Relaxed structures from a DFT study of Bi on Hf's site in HfSiO4 (I41/amd)

They can include metastable forms and reference structures, such as a clean host or a free molecule. Learned potentials proposed many of the starting structures, and made any amorphous part.

A periodic cell (BiHf29O120Si30, charge -1), relaxed in DD-r2SCAN (26.9% exact exchange):
180
Lattice="9.8282 3.2761 8.9057 3.2761 -9.8282 -8.9057 -3.2761 9.8282 -8.9057" pbc="T T T"
O -0.004 1.191 -15.913
O 1.202 -3.277 -14.425
O 1.202 -0.006 -13.776
Hf 3.27 0.004 -13.361
Si 0.001 3.265 -13.354
O 3.275 -2.061 -12.989
O 3.288 2.08 -12.936
O 0.007 2.064 -12.276
O 0.001 4.478 -12.291
Si 3.276 -3.276 -11.925
Si 3.282 3.294 -11.876
O 2.068 0.034 -11.468
O 4.479 0.028 -11.466
O -2.071 6.545 -11.443
O 1.997 -3.276 -10.963
O 4.554 -3.277 -10.963
O 2.072 3.314 -10.815
O 4.492 3.318 -10.815
Si 3.278 -6.645 -10.396
Si 3.274 0.092 -10.396
Hf 0.015 3.274 -10.393
Hf 6.552 3.276 -10.391
O 6.563 -1.199 -9.986
O 0.009 1.209 -9.965
O 6.541 1.21 -9.971
O 0.001 5.344 -9.97
O 3.273 -7.871 -9.36
O 3.278 1.319 -9.36
O 3.281 -5.513 -9.278
O 3.27 -1.039 -9.278
O 3.285 5.369 -9.315
Bi 3.276 -3.276 -8.905
Si 0 -0.003 -8.903
Si 6.549 -0.001 -8.907
Hf 3.284 3.315 -8.9
Si 0 6.552 -8.905
O 5.513 -3.271 -8.533
O 1.221 3.283 -8.489
O 5.348 3.288 -8.487
O 7.756 3.264 -8.487
O 5.353 -6.563 -7.825
O 1.198 0.011 -7.825
O 5.352 0.012 -7.826
O 7.761 -0.009 -7.845
O -1.209 6.551 -7.84
O 1.208 6.553 -7.84
Hf 3.277 -6.567 -7.412
Si 6.644 -3.274 -7.415
Hf 3.274 0.014 -7.412
Si 0.016 3.271 -7.423
Si 6.552 3.276 -7.42
Hf 3.278 6.568 -7.417
O 3.279 2.085 -7.007
O 9.821 2.052 -6.994
O 3.283 4.5 -6.994
O 3.275 -4.555 -6.848
O 3.276 -1.998 -6.848
O 0.003 2.067 -6.351
O 6.559 2.07 -6.353
O 0.006 4.481 -6.367
O 6.545 4.482 -6.353
O -0.007 8.623 -6.367
O 6.58 -4.48 -6.345
O 6.586 -2.069 -6.342
Hf 6.551 -6.547 -5.934
Si 3.276 -3.276 -5.885
Hf 0.001 -0.005 -5.934
Hf 6.548 0.001 -5.937
Si 3.281 3.284 -5.935
Si 9.823 3.268 -5.935
Hf 0 6.552 -5.946
Hf 6.555 6.551 -5.937
O 4.493 -6.594 -5.502
O 2.058 0.042 -5.502
O 4.491 0.045 -5.5
O 8.616 -0.007 -5.534
O 8.612 6.507 -5.5
O 2.073 6.553 -5.519
O 4.487 6.559 -5.534
O 8.632 -3.289 -4.875
O 2.073 3.282 -4.87
O 4.488 3.268 -4.869
O 8.616 3.284 -4.869
O 2.058 9.828 -4.862
O 2.06 -3.277 -4.822
O 4.491 -3.275 -4.822
Si 9.817 -0.002 -4.457
Hf 0.005 3.272 -4.456
Hf 6.552 3.276 -4.452
Si 3.287 6.554 -4.457
Hf 6.556 -3.271 -4.449
Si 3.274 0.011 -4.448
O 0.001 5.337 -4.083
O 6.552 -5.335 -4.043
O 6.546 -1.203 -4.034
O -0.013 1.196 -4.03
O 6.56 1.212 -4.036
O 6.544 5.34 -4.036
O 6.557 7.755 -4.034
O 9.837 -5.345 -3.386
O 3.275 -1.202 -3.385
O 9.786 -1.218 -3.403
O 3.268 1.212 -3.37
O 9.783 1.215 -3.404
O 3.32 5.337 -3.404
O 3.318 7.77 -3.403
Hf 3.276 -3.276 -2.958
Hf 9.833 -3.275 -2.971
Si 6.544 0.005 -2.969
Hf 3.277 3.28 -2.967
Hf 9.827 3.272 -2.968
Si 6.56 6.547 -2.969
Hf 3.27 9.827 -2.971
O 7.76 -3.273 -2.554
O 11.9 -3.304 -2.56
O 1.207 3.242 -2.563
O 5.346 3.269 -2.552
O 7.758 3.283 -2.552
O 5.343 9.825 -2.554
O 5.346 -3.27 -2.538
O 1.204 -0.038 -1.909
O 5.328 0.007 -1.911
O 7.743 0.003 -1.898
O 5.361 6.549 -1.898
O 7.775 6.545 -1.911
Si 6.557 -3.26 -1.482
Hf 3.26 0.002 -1.488
Hf 9.813 -0.002 -1.492
Si 6.552 3.276 -1.485
Hf 3.29 6.553 -1.492
Si 6.547 9.812 -1.482
O 9.839 -4.487 -1.065
O 3.275 -2.068 -1.065
O 9.817 -2.078 -1.08
O 3.267 2.067 -1.06
O 9.815 2.076 -1.078
O 3.288 4.476 -1.079
O 6.544 -2.055 -0.416
O 6.54 2.072 -0.417
O 6.564 4.48 -0.417
O 6.559 8.607 -0.416
O 6.543 11.011 -0.409
Si 9.831 -3.275 -0.001
Hf 6.512 0.008 -0.005
Si 3.275 3.279 0.002
Hf 6.591 6.544 -0.005
Hf 6.544 13.065 0.006
O 2.054 -0.007 0.417
O 4.459 0.009 0.41
O 10.867 -0.006 0.373
O 8.645 6.543 0.41
O 8.509 0.003 0.455
O 4.595 6.549 0.455
O 8.619 -3.267 1.061
O 11.028 -3.289 1.079
O 4.486 3.287 1.066
O 8.617 3.265 1.066
Si 3.259 0.005 1.483
Si 9.735 -0.002 1.491
Hf 6.552 3.276 1.486
Hf 6.549 9.813 1.488
O 6.514 -1.204 1.91
O 6.509 1.217 1.91
O 6.594 5.335 1.91
O 6.59 7.756 1.91
O 9.794 -1.208 2.564
O 3.272 1.209 2.555
O 9.8 1.203 2.561
Si 6.533 0.006 2.971
Si 6.57 6.546 2.971
O 5.345 3.285 3.387
O 7.759 3.266 3.387
O 7.748 0.012 4.031
O 7.769 6.552 4.044
Hf 9.824 -0.005 4.457
Si 6.552 3.276 4.453
O 9.828 2.058 4.863
O 6.542 2.069 5.52
Si 9.822 3.258 5.936
O 8.611 3.234 6.997

A periodic cell (BiHf29O120Si30, charge +1), relaxed in r2SCAN:
180
Lattice="9.8719 3.2906 8.956 3.2906 -9.8719 -8.956 -3.2906 9.8719 -8.956" pbc="T T T"
O -0.002 1.199 -16.001
O 1.215 -3.295 -14.512
O 1.213 -0.007 -13.85
Hf 3.29 0.004 -13.445
Si 0.003 3.289 -13.425
O 3.29 -2.073 -13.028
O 3.291 2.073 -13.015
O 0.004 2.073 -12.354
O 0.004 4.506 -12.355
Si 3.29 -3.291 -11.971
Si 3.293 3.291 -11.941
O 2.073 -0.011 -11.526
O 4.506 -0.01 -11.526
O -2.078 6.579 -11.52
O 2.069 -3.291 -10.88
O 4.511 -3.29 -10.88
O 2.08 3.289 -10.863
O 4.505 3.289 -10.863
Si 3.291 -6.595 -10.464
Si 3.289 0.014 -10.464
Hf 0.006 3.287 -10.446
Hf 6.581 3.291 -10.447
O 6.577 -1.218 -10.034
O 0.004 1.21 -10.031
O 6.577 1.212 -10.032
O 0.002 5.366 -10.03
O 3.29 -7.787 -9.369
O 3.29 1.205 -9.369
O 3.294 5.371 -9.372
O 3.29 -5.393 -9.339
O 3.289 -1.188 -9.339
Bi 3.29 -3.291 -8.956
Si 0.002 -0.005 -8.955
Si 6.576 -0.002 -8.956
Hf 3.294 3.305 -8.959
Si 0 6.581 -8.956
O 1.187 -3.291 -8.573
O 5.393 -3.29 -8.573
O 1.22 3.288 -8.54
O 5.366 3.291 -8.539
O 7.796 3.29 -8.539
O 5.363 -6.577 -7.877
O 1.218 -0.004 -7.877
O 5.36 -0.002 -7.878
O 7.791 -0.005 -7.88
O -1.216 6.579 -7.881
O 1.215 6.584 -7.881
Si 0.005 3.289 -7.465
Si 6.581 3.291 -7.463
Hf 3.293 6.588 -7.466
Hf 3.292 -6.622 -7.437
Si 6.595 -3.29 -7.447
Hf 3.288 0.041 -7.437
O 3.29 -4.511 -7.031
O 3.289 -2.07 -7.031
O 3.291 2.091 -7.045
O 9.87 2.066 -7.048
O 3.292 4.515 -7.048
O 6.571 -4.506 -6.386
O 6.57 -2.074 -6.386
O 0.004 2.075 -6.388
O 6.578 2.076 -6.387
O 0.002 4.503 -6.391
O 6.583 4.505 -6.387
O -0.003 8.659 -6.391
Hf 6.586 -6.584 -5.97
Hf 6.581 0.006 -5.971
Si 3.291 3.307 -5.967
Si 9.87 3.275 -5.967
Hf 0 6.581 -5.987
Hf 6.581 6.575 -5.971
Si 3.29 -3.291 -5.94
O 4.505 -6.585 -5.551
O 2.075 0.004 -5.551
O 4.499 0.004 -5.55
O 8.654 -0.004 -5.557
O 2.075 6.585 -5.556
O 4.508 6.585 -5.557
O 8.662 6.578 -5.55
O 2.072 -3.291 -4.884
O 4.508 -3.291 -4.884
O 8.654 -3.292 -4.896
O 2.076 3.297 -4.894
O 4.505 3.298 -4.893
O 8.656 3.284 -4.893
O 2.076 9.874 -4.894
Hf 6.585 -3.29 -4.466
Si 3.287 0.002 -4.469
Si 9.87 -0.003 -4.486
Hf 0 3.287 -4.489
Hf 6.581 3.291 -4.478
Si 3.292 6.585 -4.486
O 6.583 -5.367 -4.061
O 6.574 -1.214 -4.061
O -0.002 1.217 -4.059
O 6.574 1.215 -4.062
O -0.001 5.363 -4.072
O 6.588 5.366 -4.062
O 6.587 7.795 -4.061
O 9.87 -5.367 -3.401
O 3.286 -1.216 -3.399
O 9.867 -1.215 -3.404
O 3.286 1.218 -3.398
O 9.868 1.209 -3.405
O 3.294 5.372 -3.405
O 3.294 7.796 -3.404
Hf 3.29 -3.291 -2.968
Hf 9.869 -3.296 -2.986
Si 6.565 0.001 -2.988
Hf 3.296 3.29 -2.985
Hf 9.865 3.291 -2.985
Si 6.597 6.58 -2.988
Hf 3.293 9.877 -2.986
O 5.368 -3.289 -2.565
O 7.796 -3.286 -2.568
O 11.946 -3.281 -2.57
O 1.216 3.301 -2.57
O 5.366 3.293 -2.568
O 7.795 3.288 -2.568
O 5.365 9.867 -2.568
O 1.209 0.002 -1.907
O 5.357 0.002 -1.907
O 7.78 0.001 -1.91
O 5.381 6.58 -1.91
O 7.805 6.579 -1.907
Si 6.583 -3.285 -1.49
Hf 3.283 0.003 -1.49
Hf 9.83 -0.002 -1.518
Si 6.581 3.291 -1.492
Hf 3.331 6.583 -1.518
Si 6.579 9.866 -1.49
O 9.875 -4.503 -1.076
O 3.288 -2.075 -1.074
O 9.876 -2.073 -1.078
O 3.286 2.081 -1.075
O 9.873 2.07 -1.077
O 3.288 4.511 -1.078
O 6.583 -2.071 -0.416
O 6.58 2.076 -0.416
O 6.581 4.506 -0.416
O 6.579 8.652 -0.415
O 6.577 11.082 -0.416
Si 9.876 -3.288 0
Hf 6.566 0.003 0.003
Si 3.288 3.295 0.001
Hf 6.595 6.578 0.003
Hf 6.577 13.148 -0.003
O 2.07 0.002 0.416
O 4.5 0.004 0.417
O 8.666 -0.001 0.414
O 4.496 6.581 0.414
O 8.661 6.577 0.417
O 8.661 -3.286 1.076
O 11.092 -3.289 1.078
O 4.502 3.295 1.077
O 8.659 3.287 1.077
Si 3.285 0.002 1.491
Si 9.857 -0.001 1.509
Hf 6.581 3.291 1.492
Hf 6.578 9.865 1.49
O 6.583 -1.21 1.908
O 6.583 1.215 1.908
O 6.579 5.366 1.908
O 6.579 7.791 1.908
O 9.882 -1.217 2.57
O 3.286 1.215 2.568
O 9.881 1.215 2.57
Si 6.581 0.003 2.986
Hf 9.866 3.293 2.986
Si 6.581 6.578 2.986
O 5.366 3.29 3.402
O 7.795 3.291 3.402
O 7.798 0.001 4.06
O 7.795 6.579 4.062
Hf 9.867 -0.001 4.49
Si 6.581 3.291 4.478
O 9.87 2.076 4.895
O 6.582 2.076 5.555
Si 9.869 3.291 5.971
O 8.656 3.293 7.049

A periodic cell (BiHf29O120Si30, net moment 1 μB), relaxed in r2SCAN:
180
Lattice="9.8719 3.2906 8.956 3.2906 -9.8719 -8.956 -3.2906 9.8719 -8.956" pbc="T T T"
O -0.003 1.198 -16.002
O 1.212 -3.294 -14.511
O 1.211 -0.007 -13.851
Hf 3.287 0.003 -13.442
Si 0.002 3.284 -13.427
O 3.29 -2.07 -13.048
O 3.297 2.08 -13.013
O 0.002 4.503 -12.357
O 0.005 2.072 -12.349
Si 3.29 -3.291 -11.983
Si 3.295 3.299 -11.942
O 2.075 0.013 -11.531
O 4.503 0.011 -11.529
O -2.078 6.577 -11.515
O 2.034 -3.291 -10.957
O 4.546 -3.291 -10.957
O 2.08 3.307 -10.868
O 4.51 3.309 -10.868
Si 3.291 -6.638 -10.46
Si 3.289 0.056 -10.46
Hf 0.011 3.288 -10.448
Hf 6.581 3.291 -10.448
O 6.585 -1.212 -10.039
O 0.007 1.213 -10.027
O 6.573 1.215 -10.031
O 0.001 5.365 -10.029
O 3.289 -7.849 -9.387
O 3.291 1.267 -9.387
O 3.297 5.381 -9.369
O 3.293 -5.473 -9.331
O 3.288 -1.109 -9.331
Bi 3.29 -3.291 -8.955
Si 0.001 -0.004 -8.954
Si 6.577 -0.002 -8.957
Hf 3.296 3.317 -8.954
Si 0 6.581 -8.956
O 1.108 -3.293 -8.58
O 5.472 -3.288 -8.58
O 1.224 3.293 -8.539
O 5.367 3.297 -8.538
O 7.794 3.284 -8.538
O 5.369 -6.586 -7.872
O 1.211 0.004 -7.872
O 5.367 0.006 -7.873
O 7.794 -0.007 -7.884
O -1.216 6.579 -7.882
O 1.215 6.583 -7.882
Si 6.637 -3.29 -7.451
Si 0.01 3.287 -7.465
Si 6.581 3.29 -7.462
Hf 3.293 6.592 -7.463
Hf 3.292 -6.611 -7.444
Hf 3.289 0.029 -7.444
O 3.29 -4.547 -6.955
O 3.29 -2.035 -6.955
O 3.292 2.093 -7.046
O 9.867 2.062 -7.042
O 3.295 4.519 -7.042
O 6.592 -4.504 -6.382
O 6.594 -2.075 -6.381
O 0.003 2.075 -6.386
O 6.583 2.077 -6.387
O 0.004 4.503 -6.396
O 6.578 4.504 -6.387
O -0.005 8.659 -6.396
Hf 6.583 -6.58 -5.968
Hf 6.579 0.003 -5.971
Si 3.293 3.304 -5.968
Si 9.868 3.277 -5.968
Hf 0 6.581 -5.983
Hf 6.583 6.578 -5.971
Si 3.29 -3.291 -5.928
O 8.653 -0.006 -5.563
O 2.078 6.584 -5.555
O 4.509 6.587 -5.563
O 4.51 -6.605 -5.543
O 2.07 0.024 -5.543
O 4.506 0.025 -5.542
O 8.656 6.556 -5.542
O 2.07 -3.291 -4.863
O 4.511 -3.29 -4.863
O 8.661 -3.297 -4.898
O 2.078 3.298 -4.895
O 4.508 3.291 -4.893
O 8.654 3.29 -4.893
O 2.071 9.872 -4.891
Hf 6.584 -3.288 -4.47
Si 3.287 0.007 -4.471
Si 9.865 -0.003 -4.485
Hf 0.002 3.287 -4.486
Hf 6.581 3.291 -4.478
Si 3.297 6.584 -4.485
O 6.581 -5.362 -4.064
O 6.574 -1.212 -4.06
O -0.007 1.21 -4.057
O 6.58 1.217 -4.062
O 0 5.361 -4.092
O 6.581 5.364 -4.062
O 6.588 7.793 -4.06
O 9.875 -5.367 -3.402
O 3.287 -1.212 -3.401
O 9.848 -1.22 -3.412
O 3.285 1.219 -3.393
O 9.847 1.215 -3.413
O 3.315 5.366 -3.413
O 3.314 7.801 -3.412
Hf 3.29 -3.291 -2.972
Hf 9.872 -3.293 -2.987
Si 6.568 0.003 -2.988
Hf 3.294 3.292 -2.984
Hf 9.868 3.289 -2.984
Si 6.594 6.578 -2.988
Hf 3.289 9.874 -2.987
O 5.368 -3.287 -2.559
O 7.796 -3.287 -2.569
O 11.949 -3.302 -2.573
O 1.215 3.278 -2.575
O 5.367 3.288 -2.568
O 7.795 3.293 -2.568
O 5.365 9.868 -2.569
O 1.21 -0.017 -1.912
O 5.353 0.004 -1.913
O 7.779 0.002 -1.909
O 5.383 6.579 -1.909
O 7.809 6.577 -1.913
Si 6.584 -3.28 -1.49
Hf 3.279 0.003 -1.492
Hf 9.842 -0.002 -1.511
Si 6.581 3.29 -1.493
Hf 3.319 6.583 -1.511
Si 6.578 9.861 -1.49
O 9.879 -4.506 -1.075
O 3.288 -2.075 -1.073
O 9.867 -2.079 -1.083
O 3.283 2.077 -1.071
O 9.865 2.077 -1.082
O 3.297 4.504 -1.082
O 6.578 -2.066 -0.416
O 6.574 2.077 -0.417
O 6.587 4.504 -0.417
O 6.583 8.647 -0.416
O 6.574 11.072 -0.413
Si 9.875 -3.289 -0.001
Hf 6.555 0.006 -0.001
Si 3.289 3.294 0.002
Hf 6.607 6.575 -0.001
Hf 6.575 13.136 0.002
O 2.066 -0.003 0.417
O 4.491 0.007 0.414
O 8.604 0.001 0.432
O 4.558 6.58 0.432
O 8.671 6.574 0.414
O 8.658 -3.284 1.072
O 11.085 -3.297 1.083
O 4.505 3.298 1.076
O 8.656 3.283 1.076
Si 3.279 0.003 1.491
Si 9.815 -0.001 1.505
Hf 6.581 3.291 1.493
Hf 6.578 9.861 1.493
O 6.564 -1.211 1.913
O 6.562 1.219 1.913
O 6.599 5.362 1.913
O 6.598 7.792 1.913
O 9.858 -1.216 2.576
O 3.287 1.215 2.57
O 9.86 1.213 2.574
Si 6.572 0.004 2.987
Hf 9.869 3.29 2.988
Si 6.589 6.577 2.987
O 5.366 3.294 3.403
O 7.795 3.287 3.403
O 7.791 0.006 4.058
O 7.8 6.581 4.065
Hf 9.868 -0.003 4.486
Si 6.581 3.29 4.478
O 9.871 2.071 4.892
O 6.577 2.076 5.554
Si 9.867 3.282 5.97
O 8.652 3.272 7.044

A periodic cell (BiHf29O120Si30, charge -1), relaxed in r2SCAN:
180
Lattice="9.8719 3.2906 8.956 3.2906 -9.8719 -8.956 -3.2906 9.8719 -8.956" pbc="T T T"
O -0.004 1.198 -16.005
O 1.21 -3.292 -14.508
O 1.209 -0.005 -13.852
Hf 3.285 0.004 -13.437
Si 0.001 3.279 -13.428
O 3.289 -2.068 -13.064
O 3.304 2.087 -13.01
O 0.001 4.501 -12.359
O 0.007 2.071 -12.343
Si 3.29 -3.291 -11.993
Si 3.297 3.309 -11.943
O 2.075 0.034 -11.535
O 4.501 0.026 -11.532
O -2.078 6.574 -11.51
O 2.003 -3.291 -11.024
O 4.578 -3.291 -11.024
O 2.078 3.329 -10.874
O 4.515 3.335 -10.874
Si 3.292 -6.676 -10.455
Si 3.288 0.094 -10.455
Hf 0.015 3.288 -10.452
Hf 6.581 3.291 -10.45
O 6.594 -1.206 -10.045
O 0.009 1.216 -10.023
O 6.568 1.218 -10.029
O 0.001 5.365 -10.029
O 3.286 -7.911 -9.412
O 3.294 1.329 -9.412
O 3.299 5.391 -9.366
O 3.298 -5.539 -9.326
O 3.282 -1.042 -9.326
Bi 3.29 -3.291 -8.956
Si 0.001 -0.003 -8.954
Si 6.578 -0.001 -8.957
Si 0 6.581 -8.956
Hf 3.298 3.331 -8.95
O 5.539 -3.283 -8.585
O 1.229 3.298 -8.538
O 5.369 3.304 -8.537
O 7.792 3.277 -8.537
O 5.375 -6.594 -7.866
O 1.205 0.013 -7.866
O 5.374 0.012 -7.868
O 7.797 -0.009 -7.888
O -1.216 6.58 -7.882
O 1.215 6.582 -7.882
Hf 3.292 -6.596 -7.453
Si 6.675 -3.289 -7.456
Hf 3.289 0.015 -7.453
Si 0.016 3.286 -7.464
Si 6.581 3.29 -7.462
Hf 3.293 6.597 -7.459
O 3.294 2.092 -7.049
O 9.864 2.059 -7.035
O 3.297 4.522 -7.035
O 3.29 -4.578 -6.887
O 3.29 -2.003 -6.887
O 6.606 -4.502 -6.379
O 6.615 -2.076 -6.376
O 0.002 2.075 -6.385
O 6.588 2.077 -6.387
O 0.007 4.503 -6.401
O 6.574 4.504 -6.387
O -0.008 8.659 -6.401
Hf 6.58 -6.576 -5.967
Hf 0.001 -0.005 -5.967
Hf 6.577 0.001 -5.971
Si 3.296 3.298 -5.969
Si 9.866 3.283 -5.969
Hf 0 6.581 -5.98
Hf 6.585 6.58 -5.971
Si 3.29 -3.291 -5.918
O 8.652 -0.007 -5.568
O 2.08 6.582 -5.552
O 4.509 6.588 -5.568
O 4.515 -6.624 -5.534
O 2.065 0.043 -5.534
O 4.514 0.045 -5.532
O 8.648 6.536 -5.532
O 8.668 -3.304 -4.901
O 2.08 3.295 -4.896
O 4.51 3.282 -4.895
O 8.652 3.299 -4.895
O 2.065 9.871 -4.887
O 2.067 -3.292 -4.847
O 4.513 -3.289 -4.847
Hf 6.585 -3.285 -4.474
Si 3.288 0.011 -4.472
Si 9.86 -0.002 -4.483
Hf 0.005 3.287 -4.481
Hf 6.581 3.291 -4.478
Si 3.302 6.583 -4.483
O 6.58 -5.356 -4.068
O 6.576 -1.21 -4.059
O -0.014 1.203 -4.054
O 6.589 1.22 -4.06
O 0.001 5.358 -4.108
O 6.572 5.361 -4.06
O 6.586 7.791 -4.059
O 9.882 -5.367 -3.403
O 3.289 -1.21 -3.403
O 9.829 -1.225 -3.421
O 3.283 1.219 -3.387
O 9.827 1.223 -3.423
O 3.335 5.358 -3.423
O 3.333 7.806 -3.421
Hf 3.29 -3.291 -2.975
Hf 9.877 -3.29 -2.988
Si 6.573 0.005 -2.986
Hf 3.292 3.294 -2.984
Hf 9.87 3.287 -2.984
Si 6.589 6.576 -2.986
Hf 3.285 9.871 -2.988
O 5.368 -3.284 -2.554
O 7.797 -3.289 -2.571
O 11.951 -3.316 -2.576
O 1.214 3.257 -2.579
O 5.367 3.283 -2.568
O 7.794 3.297 -2.568
O 5.365 9.87 -2.571
O 1.211 -0.039 -1.918
O 5.349 0.007 -1.92
O 7.779 0.004 -1.906
O 5.383 6.577 -1.906
O 7.812 6.574 -1.92
Si 6.586 -3.274 -1.491
Hf 3.275 0.002 -1.496
Hf 9.857 -0.002 -1.502
Si 6.581 3.29 -1.493
Hf 3.305 6.583 -1.502
Si 6.576 9.855 -1.491
O 9.884 -4.509 -1.073
O 3.289 -2.075 -1.073
O 9.859 -2.085 -1.089
O 3.281 2.074 -1.067
O 9.86 2.083 -1.087
O 3.302 4.498 -1.087
O 6.574 -2.061 -0.417
O 6.568 2.079 -0.418
O 6.594 4.502 -0.418
O 6.588 8.642 -0.417
O 6.572 11.062 -0.41
Si 9.875 -3.29 -0.001
Hf 6.541 0.008 -0.005
Si 3.289 3.294 0.002
Hf 6.621 6.573 -0.005
Hf 6.573 13.122 0.006
O 2.061 -0.007 0.418
O 4.48 0.009 0.411
O 10.914 -0.008 0.371
O 8.682 6.572 0.411
O 8.542 0.004 0.457
O 4.619 6.577 0.457
O 8.655 -3.282 1.068
O 11.079 -3.303 1.088
O 4.508 3.303 1.074
O 8.653 3.278 1.074
Si 3.273 0.005 1.492
Si 9.777 -0.002 1.5
Hf 6.581 3.291 1.495
Hf 6.579 9.856 1.497
O 6.542 -1.212 1.919
O 6.536 1.224 1.919
O 6.625 5.357 1.919
O 6.62 7.793 1.919
O 9.838 -1.215 2.58
O 3.288 1.216 2.571
O 9.846 1.211 2.577
Si 6.562 0.006 2.988
Si 6.6 6.575 2.988
O 5.366 3.301 3.404
O 7.796 3.28 3.404
O 7.784 0.013 4.055
O 7.806 6.582 4.069
Hf 9.868 -0.005 4.482
Si 6.581 3.291 4.478
O 9.872 2.066 4.888
O 6.57 2.076 5.553
Si 9.865 3.272 5.969
O 8.647 3.246 7.038
